Relaxed structures: BaRuP

Films of BaRuP with (101) faces were cut to different thicknesses. Each has the bulk's composition, and bare surfaces. Indices refer to the conventional cell of the ordered crystal (P4/nmm). The in-plane lattice was held at the bulk's, and all atoms relaxed.

The (101) surface of BaRuP (P4/nmm), 3.7 Å film, relaxed in r2SCAN:
6
Lattice="10.7971 0 0 0 4.0564 0 0 0 15.7497" pbc="T T F"
P 9.151 0 6.433
Ru 9.964 2.028 7.009
Ba 1.461 0 7.717
Ba 6.957 2.028 8.033
Ru 9.25 0 8.74
P 10.063 2.028 9.316

The (101) surface of BaRuP (P4/nmm), 3.7 Å film, relaxed in PBEsol:
6
Lattice="10.501 0 0 0 4.0251 0 0 0 15.7497" pbc="T T F"
P 8.828 0 6.437
Ru 9.682 2.013 6.998
Ba 1.397 0 7.618
Ba 6.789 2.013 8.131
Ru 9.006 0 8.752
P 9.86 2.013 9.312

The (101) surface of BaRuP (P4/nmm), 7.4 Å film, relaxed in r2SCAN:
12
Lattice="10.7971 0 0 0 4.0564 0 0 0 19.4674" pbc="T T F"
P 9.591 0 6.57
Ba 7.175 2.028 7.249
Ru 10.377 2.028 7.287
Ba 1.789 0 7.832
Ru 9.387 0 8.936
P 10.35 2.028 9.58
P 7.278 0 9.887
Ru 8.241 2.028 10.531
Ba 5.042 2.028 11.635
Ru 7.251 0 12.181
Ba 10.453 0 12.219
P 8.037 2.028 12.898

The (101) surface of BaRuP (P4/nmm), 7.4 Å film, relaxed in PBEsol:
12
Lattice="10.501 0 0 0 4.0251 0 0 0 19.4674" pbc="T T F"
P 9.52 0 6.641
Ba 7.145 2.013 7.184
Ru 10.294 2.013 7.411
Ba 1.889 0 7.998
Ru 9.204 0 8.989
P 10.124 2.013 9.702
P 7.021 0 9.765
Ru 7.94 2.013 10.478
Ba 4.754 2.013 11.469
Ru 6.851 0 12.056
Ba 9.999 0 12.284
P 7.625 2.013 12.827

The (101) surface of BaRuP (P4/nmm), 11.2 Å film, relaxed in r2SCAN:
18
Lattice="10.7971 0 0 0 4.0564 0 0 0 23.1851" pbc="T T F"
P 9.411 0 6.584
Ru 10.259 2.028 7.209
Ba 1.758 0 7.536
Ba 7.086 2.028 7.453
Ru 9.434 0 8.956
P 10.46 2.028 9.491
P 7.451 0 10.164
Ru 8.48 2.028 10.7
Ba 5.003 2.028 11.192
Ba 0.241 0 11.993
Ru 7.562 0 12.485
P 8.591 2.028 13.021
P 5.582 0 13.694
Ru 6.608 2.028 14.229
Ba 3.486 2.028 15.649
Ba 8.956 0 15.732
Ru 5.783 0 15.976
P 6.631 2.028 16.601

The (101) surface of BaRuP (P4/nmm), 11.2 Å film, relaxed in PBEsol:
18
Lattice="10.501 0 0 0 4.0251 0 0 0 23.1851" pbc="T T F"
P 9.282 0 6.645
Ru 10.148 2.013 7.291
Ba 7.012 2.013 7.486
Ba 1.846 0 7.608
Ru 9.283 0 9.012
P 10.303 2.013 9.581
P 7.261 0 10.15
Ru 8.282 2.013 10.717
Ba 4.845 2.013 11.127
Ba 0.256 0 12.058
Ru 7.32 0 12.468
P 8.341 2.013 13.035
P 5.299 0 13.604
Ru 6.319 2.013 14.173
Ba 3.254 2.013 15.577
Ba 8.59 0 15.699
Ru 5.454 0 15.895
P 6.32 2.013 16.54

The (101) surface of BaRuP (P4/nmm), 14.9 Å film, relaxed in r2SCAN:
24
Lattice="10.7971 0 0 0 4.0564 0 0 0 26.9028" pbc="T T F"
P 9.174 0 6.51
Ru 10.05 2.028 7.098
Ba 1.566 0 7.379
Ba 6.894 2.028 7.484
Ru 9.296 0 8.885
P 10.349 2.028 9.365
P 7.39 0 10.213
Ru 8.447 2.028 10.685
Ba 5.047 2.028 11.351
Ba 0.304 0 11.779
Ru 7.641 0 12.529
P 8.694 2.028 13
P 5.762 0 13.902
Ru 6.814 2.028 14.373
Ba 3.354 2.028 15.124
Ba 9.409 0 15.552
Ru 6.008 0 16.218
P 7.065 2.028 16.69
P 4.106 0 17.538
Ru 5.159 2.028 18.018
Ba 7.561 0 19.419
Ba 2.092 2.028 19.524
Ru 4.405 0 19.805
P 5.281 2.028 20.393

The (101) surface of BaRuP (P4/nmm), 14.9 Å film, relaxed in PBEsol:
24
Lattice="10.501 0 0 0 4.0251 0 0 0 26.9028" pbc="T T F"
P 8.953 0 6.556
Ru 9.857 2.013 7.141
Ba 1.586 0 7.413
Ba 6.733 2.013 7.557
Ru 9.098 0 8.92
P 10.158 2.013 9.411
P 7.178 0 10.225
Ru 8.245 2.013 10.704
Ba 4.897 2.013 11.377
Ba 0.345 0 11.808
Ru 7.441 0 12.534
P 8.503 2.013 13.012
P 5.556 0 13.891
Ru 6.618 2.013 14.368
Ba 3.213 2.013 15.095
Ba 9.162 0 15.526
Ru 5.814 0 16.199
P 6.881 2.013 16.678
P 3.901 0 17.492
Ru 4.961 2.013 17.983
Ba 7.326 0 19.346
Ba 1.972 2.013 19.49
Ru 4.202 0 19.762
P 5.106 2.013 20.347
